Relaxed structures: In0.0625Ga0.9375Sb/In0.0625Al0.1875Ga0.75Sb on InAs(001)

Each layer is strained to the substrate's lattice, and an alloy is one quasirandom cell.

Bulk In0.0625Al0.1875Ga0.75Sb, strained in its (001) plane (3 Al, 12 Ga, 1 In and 16 Sb atoms), relaxed in r2SCAN+rVV10:
32
Lattice="8.6069 0 0 0 8.6069 0 0 0 12.4041" pbc="T T T"
In 0.004 0 0.774
Ga 0.009 4.308 0.766
Ga 4.295 4.306 0.771
Ga 4.29 8.604 0.774
Sb 2.152 4.307 2.328
Sb 6.457 4.304 2.303
Sb 6.363 0.001 2.39
Sb 2.233 8.606 2.412
Ga 2.171 2.173 3.905
Al 6.444 2.172 3.895
Ga 2.17 6.436 3.905
Al 6.443 6.437 3.894
Sb 0.01 2.152 5.436
Sb 0.012 6.455 5.432
Sb 4.3 2.166 5.46
Sb 4.298 6.442 5.456
Ga 0.007 4.306 6.979
Ga 4.296 4.307 6.982
Ga 0.008 8.604 6.982
Ga 4.296 8.604 6.985
Sb 2.152 0 8.535
Sb 2.165 4.304 8.511
Sb 6.441 4.307 8.496
Sb 6.455 8.595 8.519
Ga 2.172 2.168 10.056
Al 6.437 2.162 10.055
Ga 2.169 6.44 10.054
Ga 6.433 6.435 10.051
Sb -0.001 6.373 11.544
Sb 0.01 2.239 11.553
Sb 4.293 2.151 11.637
Sb 4.299 6.455 11.626

A superlattice of the two layers (5 Al, 39 Ga, 4 In and 48 Sb atoms), relaxed in r2SCAN:
96
Lattice="8.6069 0 0 0 8.6069 0 0 0 37.1506" pbc="T T T"
In 0.004 0.001 0.771
Ga 4.297 0.001 0.797
Ga 0.005 4.303 0.785
Ga 4.296 4.303 0.841
Sb 6.466 4.304 2.342
Sb 2.23 0.001 2.413
Sb 6.374 0.001 2.404
Sb 2.138 4.304 2.352
Ga 2.163 2.168 3.906
Ga 6.442 2.168 3.901
Ga 2.163 6.44 3.906
Ga 6.442 6.44 3.9
Sb 8.605 2.15 5.423
Sb 4.304 2.164 5.443
Sb 4.304 6.444 5.442
Sb 8.605 6.458 5.423
Ga 4.303 0.001 6.966
Ga 8.605 0.001 6.961
Ga 4.303 4.304 6.962
Ga 8.605 4.304 6.957
Sb 2.148 0.001 8.5
Sb 6.457 0.001 8.501
Sb 2.162 4.304 8.481
Sb 6.442 4.304 8.482
Ga 2.166 2.164 10.02
Ga 6.439 2.165 10.021
Ga 2.165 6.444 10.02
Ga 6.439 6.443 10.021
Sb 8.606 2.232 11.515
Sb 8.606 6.375 11.515
Sb 4.303 2.14 11.577
Sb 4.302 6.468 11.577
Ga 4.303 0 13.139
Ga -0.001 4.304 13.129
Ga 4.303 4.304 13.083
In 8.605 0 13.152
Sb 2.177 4.304 14.639
Sb 6.428 4.304 14.641
Sb 2.244 0 14.77
Sb 6.361 0 14.774
Ga 2.192 2.193 16.229
Ga 6.413 2.194 16.234
Ga 2.192 6.414 16.23
Ga 6.413 6.414 16.235
Sb 0.002 2.24 17.693
Sb 0.002 6.368 17.694
Sb 4.3 2.18 17.823
Sb 4.299 6.427 17.824
In 0.005 0.001 19.322
Ga 4.295 0.001 19.33
Ga 0.008 4.303 19.319
Ga 4.301 4.303 19.383
Sb 6.368 0.001 20.946
Sb 2.14 4.302 20.899
Sb 6.474 4.303 20.88
Sb 2.235 0.001 20.964
Ga 2.168 2.168 22.466
Al 6.45 2.167 22.455
Ga 2.168 6.438 22.46
Al 6.45 6.44 22.453
Sb 0.011 2.149 23.993
Sb 4.303 2.165 24.011
Sb 4.3 6.442 24.005
Sb 0.014 6.457 23.988
Ga 0.007 4.306 25.528
Ga 4.298 4.306 25.531
Ga 0.009 8.603 25.531
Ga 4.297 8.603 25.531
Sb 6.444 4.306 27.046
Sb 2.151 0 27.077
Sb 2.164 4.303 27.06
Sb 6.458 8.595 27.062
Ga 2.169 2.163 28.599
Al 6.443 2.157 28.597
Ga 2.166 6.444 28.597
Ga 6.439 6.439 28.594
Sb 0.011 2.232 30.101
Sb 0.001 6.378 30.093
Sb 4.295 2.138 30.163
Sb 4.3 6.466 30.154
Ga 0.008 4.307 31.71
Ga 4.296 4.305 31.667
In 0.003 8.605 31.739
Ga 4.292 8.604 31.722
Sb 2.179 4.308 33.237
Sb 6.43 4.304 33.212
Sb 6.354 0.001 33.352
Sb 2.242 8.604 33.37
Ga 2.197 2.195 34.831
Al 6.415 2.196 34.824
Ga 2.197 6.414 34.838
Al 6.415 6.412 34.824
Sb 0.008 2.246 36.297
Sb 0.007 6.362 36.3
Sb 4.299 2.178 36.433
Sb 4.3 6.43 36.435
